Relaxed structures: P4/nmm BiOBr(001) on Cmc21 Sr2Nb2O7(010)

3 cells of BiOBr(001) on 2 of Sr2Nb2O7(010), with [100] along [100]; the film is strained by +0.9% and −3.0% in the plane and +1.9% along its normal. The learned potential PET-MAD placed the film on the substrate, for up to three pairs of terminations. DFT then relaxed up to 6 Å on each side of the interface, with the rest of the substrate held and the rest of the film rigid, and the same atoms of each slab alone.

The interface (18 Bi, 18 Br, 16 Nb, 74 O and 16 Sr atoms), relaxed in r2SCAN+rVV10:
142
Lattice="3.9609 0 0 0 11.4264 0 0 0 64" pbc="T T F"
O 0.002 1.044 7.29
O 0.002 6.757 7.29
O 0.003 3.892 7.668
O 0.003 9.605 7.668
Sr 1.982 2.408 7.979
Sr 1.982 8.121 7.979
Nb 0.004 5.456 8.562
Nb 0.004 11.169 8.562
O 1.982 5.666 8.943
O 1.982 11.379 8.943
O 0.002 1.749 9.97
O 0.002 7.462 9.97
O 0.002 4.607 10.515
O 0.002 10.32 10.515
Nb 0.012 2.877 11.426
Nb 0.012 8.59 11.426
Sr 1.985 0.021 11.578
Sr 1.985 5.734 11.578
O 1.982 2.993 11.66
O 1.982 8.706 11.66
O 0 1.424 12.767
O 0 7.137 12.767
O 0 4.28 13.183
O 0 9.994 13.183
O 1.98 0.142 14.278
O 1.98 5.855 14.278
Sr 1.98 2.875 14.352
Sr 1.98 8.588 14.352
Nb 0 0.006 14.529
Nb 0 5.72 14.529
O 0 1.74 15.447
O 0 7.453 15.447
O 0 4.558 15.949
O 0 10.271 15.949
O 1.98 2.883 17.002
O 1.98 8.596 17.002
Nb 0 2.689 17.304
Nb 0 8.402 17.304
O 0 1.18 18.316
O 0 6.893 18.316
Sr 1.98 5.352 18.472
Sr 1.98 11.065 18.472
O 0 3.9 18.718
O 0 9.613 18.718
O 1.98 1.043 20.558
O 1.98 6.756 20.558
Sr 0 2.495 20.804
Sr 0 8.209 20.804
O 1.98 4.036 20.96
O 1.98 9.749 20.96
Nb 1.98 5.546 21.972
Nb 1.98 11.259 21.972
O 0 0.026 22.274
O 0 5.739 22.274
O 1.98 1.701 23.326
O 1.98 7.414 23.326
O 1.98 4.597 23.829
O 1.98 10.31 23.829
Nb 1.98 2.863 24.747
Nb 1.98 8.576 24.747
Sr 0 0.018 24.924
Sr 0 5.731 24.924
O 0 2.998 24.998
O 0 8.712 24.998
O 1.98 1.424 26.093
O 1.98 7.137 26.093
O 1.98 4.28 26.509
O 1.98 9.994 26.509
O 0 0.141 27.61
O 0 5.856 27.613
Sr 0 2.884 27.692
Sr 0 8.609 27.702
Nb 1.981 0.031 27.841
Nb 1.981 5.746 27.838
O 1.981 1.748 28.76
O 1.981 7.456 28.774
O 1.981 4.607 29.294
O 1.981 10.305 29.282
O 0 2.851 30.318
O 0 8.553 30.332
Nb 1.981 2.651 30.701
Nb 1.981 8.366 30.708
Sr 0 5.323 31.27
Sr 0 11.037 31.328
O 1.981 1.081 31.582
O 1.981 6.815 31.633
O 1.981 3.929 31.997
O 1.981 9.676 31.971
Br 0 1.49 34.369
Br 0 5.35 34.455
Br 0 9.112 34.453
Bi 1.981 3.409 35.967
Bi 1.981 7.247 36.002
Bi 1.981 11.028 35.99
O 0 3.409 37.196
O 0 7.229 37.241
O 0 11.038 37.228
O 1.982 1.519 37.261
O 1.982 5.308 37.262
O 1.981 9.137 37.29
Bi 0.001 1.516 38.495
Bi 0.001 5.314 38.493
Bi 0.001 9.134 38.521
Br 1.981 3.417 40.078
Br 1.981 7.226 40.078
Br 1.981 11.034 40.078
Br 3.96 1.51 42.697
Br 3.96 5.319 42.697
Br 3.96 9.128 42.697
Bi 1.979 3.415 44.271
Bi 1.979 7.224 44.271
Bi 1.979 11.033 44.271
O 3.96 3.417 45.517
O 3.96 7.226 45.517
O 3.96 11.035 45.517
O 1.982 1.511 45.559
O 1.982 5.319 45.559
O 1.982 9.128 45.559
Bi 0.001 1.512 46.803
Bi 0.001 5.321 46.803
Bi 0.001 9.13 46.803
Br 1.981 3.417 48.379
Br 1.981 7.226 48.379
Br 1.981 11.034 48.379
Br 3.96 1.51 50.998
Br 3.96 5.319 50.998
Br 3.96 9.128 50.998
Bi 1.977 3.417 52.558
Bi 1.977 7.226 52.558
Bi 1.977 11.035 52.558
O 1.978 1.512 53.843
O 3.958 3.417 53.798
O 1.978 5.321 53.843
O 3.958 7.226 53.798
O 1.978 9.129 53.843
O 3.958 11.035 53.798
Bi 3.955 1.511 55.078
Bi 3.955 5.319 55.078
Bi 3.955 9.128 55.078
Br 1.976 3.418 56.688
Br 1.976 7.227 56.688
Br 1.976 11.035 56.688

The strained slab of P4/nmm BiOBr(001) alone (18 Bi, 18 Br and 18 O atoms), relaxed in r2SCAN+rVV10:
54
Lattice="3.9609 0 0 0 11.4264 0 0 0 35.84" pbc="T T F"
Br 0.003 1.526 6.777
Br 0.003 5.339 6.777
Br 0.002 9.154 6.776
Bi 1.984 3.435 8.373
Bi 1.983 7.244 8.373
Bi 1.982 11.052 8.374
O 0.003 3.435 9.605
O 0.002 7.244 9.605
O 0.002 11.053 9.608
O 1.984 1.531 9.655
O 1.983 5.34 9.654
O 1.983 9.147 9.656
Bi 0.003 1.531 10.888
Bi 0.003 5.339 10.887
Bi 0.002 9.148 10.888
Br 1.984 3.434 12.46
Br 1.984 7.243 12.46
Br 1.984 11.052 12.46
Br 0.001 1.528 15.08
Br 0.001 5.337 15.08
Br 0.001 9.146 15.08
Bi 1.982 3.433 16.654
Bi 1.982 7.242 16.654
Bi 1.982 11.05 16.654
O 1.984 1.528 17.941
O 0.001 3.435 17.899
O 1.984 5.337 17.941
O 0.001 7.244 17.899
O 1.984 9.146 17.941
O 0.001 11.053 17.899
Bi 0.004 1.53 19.186
Bi 0.004 5.339 19.186
Bi 0.004 9.148 19.186
Br 1.984 3.434 20.761
Br 1.984 7.243 20.761
Br 1.984 11.052 20.761
Br 0.001 1.528 23.38
Br 0.001 5.337 23.38
Br 0.001 9.146 23.38
Bi 1.98 3.435 24.941
Bi 1.98 7.244 24.941
Bi 1.98 11.053 24.941
O 1.98 1.53 26.226
O 0 3.435 26.18
O 1.98 5.338 26.226
O 0 7.244 26.18
O 1.98 9.147 26.226
O 0 11.053 26.18
Bi 3.958 1.528 27.461
Bi 3.958 5.337 27.461
Bi 3.958 9.146 27.461
Br 1.979 3.436 29.07
Br 1.979 7.244 29.07
Br 1.979 11.053 29.07
